Relaxed point defects in TeW2NiMg2O12 (P2/c)

Each is one defect in a periodic cell, named by the atoms that it adds and removes. Nearby atoms may have rearranged, and its site needn't be the most stable one. Unless it was free, the lattice is the bulk crystal's, which may come from another functional.

One O vacancy (Mg16Ni8O95Te8W16), relaxed in HSE06:
143
Lattice="-9.3405 0 0.0017 0 -11.3027 0 -0.3395 5.6514 14.8625" pbc="T T T"
O -5.684 -6.267 0.312
O -1.023 -6.23 0.252
O -5.707 -0.607 0.255
O -1.044 -0.594 0.291
O -5.898 -9.196 0.494
O -1.221 -9.178 0.49
O -5.876 -3.53 0.512
O -1.203 -3.525 0.51
W -9.341 -10.231 1.238
W -4.664 -10.25 1.216
Mg -2.36 -7.459 1.236
W -9.316 -4.598 1.227
W -4.648 -4.603 1.232
Mg -7.01 -7.485 1.273
Mg -7.008 -1.836 1.27
Mg -2.358 -1.842 1.283
O -8.177 -9.136 1.991
O -3.51 -9.136 1.959
O -8.165 -3.49 1.986
O -3.503 -3.491 2.005
O -8.408 -6.252 2.124
O -3.727 -6.248 2.147
O -8.408 -0.6 2.121
O -3.743 -0.596 2.122
O -5.74 -5.048 2.826
O -1.066 -5.042 2.805
O -5.743 0.613 2.796
O -1.073 0.608 2.803
O -5.934 -7.77 2.949
O -1.273 -7.758 2.922
O -5.935 -2.105 2.941
O -1.265 -2.114 2.943
Ni -7.085 -9.268 3.729
Ni -2.45 -9.255 3.697
Te -4.765 -6.552 3.72
Te -0.1 -6.552 3.708
Ni -7.087 -3.612 3.715
Ni -2.433 -3.607 3.725
Te -4.766 -0.888 3.718
Te -0.085 -0.906 3.707
O -8.265 -7.763 4.48
O -3.593 -7.767 4.492
O -8.261 -2.118 4.494
O -3.597 -2.109 4.491
O -8.461 -5.051 4.627
O -3.787 -5.057 4.645
O -8.465 0.602 4.613
O -3.786 0.609 4.62
O -5.785 -6.274 5.319
O -1.119 -6.267 5.306
O -5.809 -0.595 5.286
O -1.122 -0.609 5.296
O -1.379 -9.16 5.427
O -6.021 -3.516 5.449
O -6.017 -9.175 5.477
O -1.358 -3.503 5.457
Mg -7.176 -7.499 6.146
Mg -2.51 -7.509 6.164
W -4.874 -4.618 6.213
W -0.201 -4.609 6.202
Mg -7.162 -1.834 6.166
Mg -2.548 -1.821 6.175
W -4.844 1.02 6.244
W -0.227 1.036 6.177
O -8.309 -3.553 6.925
O -3.635 -3.575 6.938
O -8.344 2.141 6.866
O -3.626 2.114 6.942
O -8.485 -0.585 7.149
O -3.864 -0.594 7.123
O -8.483 -6.263 7.166
O -3.826 -6.299 7.175
O -5.883 -5.083 7.711
O -1.205 -5.05 7.711
O -5.892 0.635 7.741
O -1.204 0.617 7.694
O -1.385 -7.747 7.944
O -6.042 -2.12 7.876
O -1.387 -2.092 7.909
O -6.075 -7.819 8.021
Mg -7.307 1.841 8.525
W -9.499 -1.043 8.639
W -9.499 -6.681 8.658
W -4.828 -6.71 8.667
Mg -7.175 -3.793 8.671
Mg -2.533 -3.801 8.696
W -4.863 -1.05 8.711
Mg -2.523 1.804 8.716
O -8.351 -2.157 9.386
O -3.669 -2.182 9.396
O -8.318 3.512 9.42
O -3.86 0.544 9.533
O -8.52 0.624 9.54
O -3.703 3.469 9.455
O -3.917 -5.075 9.564
O -8.579 -5.028 9.563
O -1.233 -6.237 10.244
O -5.952 -0.723 10.182
O -1.198 -0.568 10.222
O -5.921 -6.285 10.268
O -6.114 -3.566 10.358
O -1.45 -3.508 10.364
O -1.368 2.145 10.354
Te -0.275 -4.709 11.143
Ni -7.254 -2.038 11.119
Ni -2.632 -1.99 11.13
Te -9.542 0.926 11.129
Te -4.933 -4.746 11.155
Te -4.918 1.04 11.16
Ni -2.549 3.625 11.16
Ni -7.377 3.816 11.194
O -8.283 2.12 11.841
O -8.44 -3.502 11.92
O -3.767 -3.515 11.908
O -8.588 -0.574 12.042
O -3.996 -0.53 12.02
O -3.626 2.144 11.965
O -8.623 -6.196 12.068
O -3.938 -6.229 12.065
O -5.961 -5.034 12.737
O -1.288 -5.01 12.74
O -1.214 0.665 12.729
O -6.164 3.523 12.815
O -6.197 -2.147 12.876
O -1.511 -2.095 12.853
O -5.923 0.628 12.878
O -1.473 3.534 12.884
Mg -7.347 -3.784 13.592
Mg -2.694 -3.752 13.591
W -5.072 -1 13.62
W -0.345 -1.013 13.624
Mg -2.628 1.844 13.628
Mg -7.316 1.868 13.614
W -5.018 4.617 13.638
W -0.361 4.654 13.671
O -3.787 -2.044 14.328
O -8.455 3.577 14.349
O -8.47 -2.081 14.36
O -3.794 3.564 14.371
O -8.664 -5.017 14.601
O -3.992 -5.032 14.577
O -8.639 0.632 14.595
O -3.951 0.631 14.635
